Relaxed surfaces of Ti9GeAs8 (P-6m2)

Miller indices refer to the conventional cell with roughly a = 10.9 Å, c = 6.1 Å. A slab's termination, or an adsorbate's site, needn't be the most stable one. Unless it was free, the lattice is the bulk crystal's, which may come from another functional.

A (10-10) slab (16 As, 2 Ge and 18 Ti atoms), relaxed in RPBE with the first 21 atoms held:
36
Lattice="6.1393 0 0 0 11.1212 0 0 0 23.2627" pbc="T T F"
As 0 0 6.062
As 0 3.702 6.065
As 0 7.419 6.065
Ti 1.419 1.85 7.211
Ti 4.72 1.85 7.211
Ti 1.426 5.561 7.202
Ti 4.713 5.561 7.202
Ti 1.419 9.271 7.211
Ti 4.72 9.271 7.211
As 3.07 0 8.17
As 3.07 3.711 8.18
As 3.07 7.41 8.18
As 0 1.859 9.31
Ge 0 5.561 9.31
As 0 9.262 9.31
Ti 1.534 0 10.373
Ti 4.605 0 10.373
Ti 1.54 3.706 10.381
Ti 4.599 3.706 10.381
Ti 1.54 7.416 10.381
Ti 4.599 7.416 10.381
As 3.07 1.843 11.386
As 3.07 5.561 11.372
As 3.07 9.278 11.386
Ge 0 0 12.571
As 0 3.703 12.558
As 0 7.418 12.558
Ti 1.651 1.855 13.502
Ti 4.488 1.855 13.502
Ti 1.657 5.561 13.492
Ti 4.483 5.561 13.492
Ti 1.651 9.266 13.502
Ti 4.488 9.266 13.502
As 3.07 0 14.63
As 3.07 3.715 14.652
As 3.07 7.407 14.652

A (10-10) slab (16 As, 2 Ge and 18 Ti atoms), relaxed in RPBE with the first 21 atoms held:
36
Lattice="6.1393 0 0 0 11.1212 0 0 0 23.2627" pbc="T T F"
As 3.07 0 6.092
As 3.07 3.715 6.067
As 3.07 7.407 6.067
Ti 1.643 1.857 7.21
Ti 4.497 1.857 7.21
Ti 1.647 5.561 7.217
Ti 4.492 5.561 7.217
Ti 1.643 9.265 7.21
Ti 4.497 9.265 7.21
Ge 0 0 8.177
As 0 3.703 8.185
As 0 7.418 8.185
As 3.07 1.842 9.305
As 3.07 5.561 9.316
As 3.07 9.28 9.305
Ti 1.534 0 10.39
Ti 4.605 0 10.39
Ti 1.54 3.706 10.381
Ti 4.599 3.706 10.381
Ti 1.54 7.416 10.381
Ti 4.599 7.416 10.381
As 0 1.858 11.37
Ge 0 5.561 11.378
As 0 9.263 11.37
As 3.07 0 12.573
As 3.07 3.711 12.563
As 3.07 7.41 12.563
Ti 1.408 1.852 13.493
Ti 4.731 1.852 13.493
Ti 1.417 5.561 13.508
Ti 4.722 5.561 13.508
Ti 1.408 9.27 13.493
Ti 4.731 9.27 13.493
As 0 0 14.653
As 0 3.702 14.655
As 0 7.419 14.655

A (10-10) slab with H added as an adsorbate (16 As, 2 Ge, 1 H and 18 Ti atoms), relaxed in RPBE with the first 21 atoms held:
37
Lattice="6.1393 0 0 0 11.1212 0 0 0 23.2627" pbc="T T F"
As 0 0 6.062
As 0 3.702 6.065
As 0 7.419 6.065
Ti 1.419 1.85 7.211
Ti 4.72 1.85 7.211
Ti 1.426 5.561 7.202
Ti 4.713 5.561 7.202
Ti 1.419 9.271 7.211
Ti 4.72 9.271 7.211
As 3.07 0 8.17
As 3.07 3.711 8.18
As 3.07 7.41 8.18
As 0 1.859 9.31
Ge 0 5.561 9.31
As 0 9.262 9.31
Ti 1.534 0 10.373
Ti 4.605 0 10.373
Ti 1.54 3.706 10.381
Ti 4.599 3.706 10.381
Ti 1.54 7.416 10.381
Ti 4.599 7.416 10.381
As 3.07 1.838 11.384
As 3.07 5.565 11.367
As 3.07 9.28 11.471
Ge 0 0.026 12.539
As 0 7.398 12.53
As 0 3.705 12.553
Ti 1.656 1.872 13.5
Ti 4.483 1.872 13.5
Ti 1.662 5.552 13.489
Ti 4.477 5.552 13.489
Ti 1.532 9.27 13.645
Ti 4.607 9.27 13.645
As 3.07 0.012 14.615
As 3.07 7.404 14.629
As 3.07 3.72 14.679
H 0 9.291 14.784

A (10-10) slab with H added as an adsorbate (16 As, 2 Ge, 1 H and 18 Ti atoms), relaxed in RPBE with the first 21 atoms held:
37
Lattice="6.1393 0 0 0 11.1212 0 0 0 23.2627" pbc="T T F"
As 3.07 0 6.092
As 3.07 3.715 6.067
As 3.07 7.407 6.067
Ti 1.643 1.857 7.21
Ti 4.497 1.857 7.21
Ti 1.647 5.561 7.217
Ti 4.492 5.561 7.217
Ti 1.643 9.265 7.21
Ti 4.497 9.265 7.21
Ge 0 0 8.177
As 0 3.703 8.185
As 0 7.418 8.185
As 3.07 1.842 9.305
As 3.07 5.561 9.316
As 3.07 9.28 9.305
Ti 1.534 0 10.39
Ti 4.605 0 10.39
Ti 1.54 3.706 10.381
Ti 4.599 3.706 10.381
Ti 1.54 7.416 10.381
Ti 4.599 7.416 10.381
As 0 1.864 11.366
As 0 9.257 11.366
Ge 0 5.561 11.461
As 3.07 3.69 12.534
As 3.07 7.431 12.534
As 3.07 0 12.561
Ti 1.404 1.833 13.487
Ti 4.735 1.833 13.487
Ti 1.404 9.288 13.487
Ti 4.735 9.288 13.487
Ti 1.537 5.561 13.654
Ti 4.602 5.561 13.654
As 0 3.697 14.618
As 0 7.424 14.618
As 0 0 14.681
H 3.07 5.561 14.784

A (10-10) slab with H added as an adsorbate (16 As, 2 Ge, 1 H and 18 Ti atoms), relaxed in RPBE with the first 21 atoms held:
37
Lattice="6.1393 0 0 0 11.1212 0 0 0 23.2627" pbc="T T F"
As 3.07 0 6.092
As 3.07 3.715 6.067
As 3.07 7.407 6.067
Ti 1.643 1.857 7.21
Ti 4.497 1.857 7.21
Ti 1.647 5.561 7.217
Ti 4.492 5.561 7.217
Ti 1.643 9.265 7.21
Ti 4.497 9.265 7.21
Ge 0 0 8.177
As 0 3.703 8.185
As 0 7.418 8.185
As 3.07 1.842 9.305
As 3.07 5.561 9.316
As 3.07 9.28 9.305
Ti 1.534 0 10.39
Ti 4.605 0 10.39
Ti 1.54 3.706 10.381
Ti 4.599 3.706 10.381
Ti 1.54 7.416 10.381
Ti 4.599 7.416 10.381
As 0 1.848 11.344
Ge 0 5.564 11.361
As 0 9.264 11.366
As 3.07 7.465 12.537
As 3.07 11.061 12.545
As 3.07 3.709 12.586
Ti 1.432 1.743 13.435
Ti 4.707 1.743 13.435
Ti 1.439 5.665 13.461
Ti 4.7 5.665 13.461
Ti 1.394 9.268 13.504
Ti 4.745 9.268 13.504
As 0 3.699 14.566
As 0 0.002 14.693
As 0 7.416 14.701
H 0 3.689 16.096
